Relaxed structures: I4/m Ti5Se4(100) on F-43m GaAs(110)

2 cells of Ti5Se4(100) on 3 of GaAs(110), with [001] along [1-1-2]; the film is strained by +1.3% and −0.7% in the plane and −0.4% along its normal. The learned potential PET-MAD placed the film on the substrate, for up to three pairs of terminations. DFT then relaxed up to 6 Å on each side of the interface, with the rest of the substrate held and the rest of the film rigid, and the same atoms of each slab alone.

The interface (36 As, 36 Ga, 24 Se and 30 Ti atoms), relaxed in r2SCAN+rVV10:
126
Lattice="3.9949 5.6497 0 -7.9899 5.6497 0 0 0 51.84" pbc="T T F"
As -0.008 1.229 6.727
As -4.003 6.878 6.727
As -0.008 6.878 6.727
Ga -2.005 2.421 7.396
Ga -6 8.071 7.396
Ga -2.005 8.071 7.396
Ga -0.001 0.015 8.88
Ga -3.996 5.665 8.88
Ga -0.001 5.665 8.88
As -5.995 4.246 8.98
As -2 4.246 8.98
As 1.995 4.246 8.98
As -0.001 1.387 10.946
As -3.996 7.037 10.946
As -0.001 7.037 10.946
Ga -1.998 2.811 10.977
Ga -5.993 8.46 10.977
Ga -1.998 8.46 10.977
Ga 0 0 12.959
As -5.992 4.237 12.959
As -1.998 4.237 12.959
As 1.998 4.237 12.959
Ga -3.995 5.65 12.959
Ga 0 5.65 12.959
As 0 1.412 14.957
Ga -1.998 2.825 14.957
Ga 1.998 2.825 14.957
As -3.995 7.062 14.957
As 0 7.062 14.957
Ga -1.998 8.475 14.957
Ga 0 0 16.954
As -5.992 4.237 16.954
As -1.998 4.237 16.954
As 1.998 4.237 16.954
Ga -3.995 5.65 16.954
Ga 0 5.65 16.954
As 0 1.412 18.952
Ga -1.998 2.825 18.952
Ga 1.998 2.825 18.952
As -3.995 7.062 18.952
As 0 7.062 18.952
Ga -1.998 8.475 18.952
Ga 0 0 20.949
As -5.992 4.237 20.949
As -1.998 4.237 20.949
As 1.998 4.237 20.949
Ga -3.995 5.65 20.949
Ga 0 5.65 20.949
As 0 1.412 22.947
Ga -1.998 2.825 22.947
Ga 1.998 2.825 22.947
As -3.995 7.062 22.947
As 0 7.062 22.947
Ga -1.998 8.475 22.947
As 1.991 4.258 24.893
Ga -4.001 11.286 24.875
As -5.99 4.242 24.953
As -1.969 4.219 25.011
Ga -3.955 5.63 24.953
Ga -0.015 5.71 25.015
Ga -5.883 8.294 26.735
As -0.014 1.521 26.76
Ga -1.995 8.436 26.929
As -3.923 6.913 27.038
As 0.025 7.1 27.071
Ga -2.033 2.974 27.173
As 1.83 4.525 28.193
Ga -3.886 11.003 28.276
As -2.078 9.669 29.138
Ga -3.964 5.654 29.274
Ga -0.073 5.921 29.339
As -1.918 4.17 29.355
Se 1.672 3.128 30.361
Se -0.607 0.763 30.47
Ti -5.954 6.342 30.969
Ti -3.858 9.561 31.03
Ti -0.509 3.027 31.583
Ti 1.376 5.423 31.659
Se -3.861 7.266 32.339
Se -5.787 4.367 32.522
Ti 0.025 0.297 32.93
Ti 1.978 3.091 32.947
Se -2.189 1.84 33.335
Se -0.202 4.667 33.483
Ti -5.441 6.318 34.176
Ti -3.487 9.076 34.194
Ti -0.11 2.433 34.764
Ti 1.929 5.335 34.772
Se -3.477 4.881 35.112
Se -1.486 7.698 35.118
Se -7.55 5.641 35.542
Se -5.585 8.483 35.572
Ti -2.977 2.399 35.798
Ti -1 5.239 35.843
Ti -5.571 4.237 36.485
Ti -3.573 7.062 36.485
Se -0.88 3.032 37.165
Se 1.118 5.857 37.165
Ti -3.03 4.556 37.724
Ti -1.032 7.381 37.724
Se -5.178 6.08 38.285
Se -3.18 8.905 38.285
Ti -2.483 2.052 38.964
Ti -0.486 4.877 38.964
Ti -5.035 3.859 39.6
Ti -3.038 6.683 39.6
Se -0.495 0.645 39.867
Se 1.503 3.47 39.867
Se -2.56 4.224 40.346
Se -0.562 7.049 40.346
Ti -5.989 6.65 40.647
Ti -3.991 9.475 40.647
Ti -0.595 2.835 41.269
Ti 1.403 5.66 41.269
Se -5.82 4.411 41.981
Se -3.823 7.236 41.981
Ti -0.028 0.313 42.471
Ti 1.97 3.138 42.471
Se -2.176 1.834 43.102
Se -0.179 4.659 43.102
Ti -5.621 6.39 43.613
Ti -3.624 9.215 43.613
Ti 0.079 2.361 44.216
Ti 2.077 5.186 44.216
Se -7.559 5.643 45.145
Se -5.562 8.467 45.145

The strained slab of I4/m Ti5Se4(100) alone (24 Se and 30 Ti atoms), relaxed in r2SCAN+rVV10:
54
Lattice="3.9949 5.6497 0 -7.9899 5.6497 0 0 0 28" pbc="T T F"
Se -0.462 0.677 6.579
Se 1.535 3.502 6.579
Ti -6.094 6.778 7.464
Ti -4.097 9.603 7.464
Ti -0.422 2.766 8.101
Ti 1.576 5.591 8.101
Se -5.841 4.48 8.6
Se -3.843 7.305 8.6
Ti -0.007 0.355 9.219
Ti 1.99 3.179 9.219
Se -2.198 1.904 9.735
Se -0.201 4.729 9.735
Ti -5.406 6.292 10.428
Ti -3.409 9.116 10.428
Ti -0.039 2.496 11.047
Ti 1.958 5.321 11.047
Se -3.454 4.912 11.389
Se -1.456 7.737 11.389
Se -7.51 5.66 11.81
Se -5.512 8.485 11.81
Ti -2.975 2.452 12.132
Ti -0.978 5.277 12.132
Ti -5.535 4.267 12.761
Ti -3.538 7.091 12.761
Se -0.844 3.061 13.44
Se 1.153 5.886 13.44
Ti -2.994 4.586 14
Ti -0.997 7.411 14
Se -5.142 6.109 14.561
Se -3.145 8.934 14.561
Ti -2.448 2.081 15.239
Ti -0.45 4.906 15.239
Ti -5 3.888 15.875
Ti -3.003 6.713 15.875
Se -0.46 0.675 16.143
Se 1.538 3.5 16.143
Se -2.525 4.253 16.622
Se -0.527 7.078 16.622
Ti -5.954 6.679 16.922
Ti -3.956 9.504 16.922
Ti -0.56 2.864 17.545
Ti 1.438 5.689 17.545
Se -5.785 4.44 18.257
Se -3.788 7.265 18.257
Ti 0.008 0.342 18.746
Ti 2.005 3.167 18.746
Se -2.141 1.864 19.378
Se -0.144 4.689 19.378
Ti -5.586 6.42 19.888
Ti -3.589 9.244 19.888
Ti 0.115 2.39 20.491
Ti 2.112 5.215 20.491
Se -7.524 5.672 21.421
Se -5.526 8.497 21.421
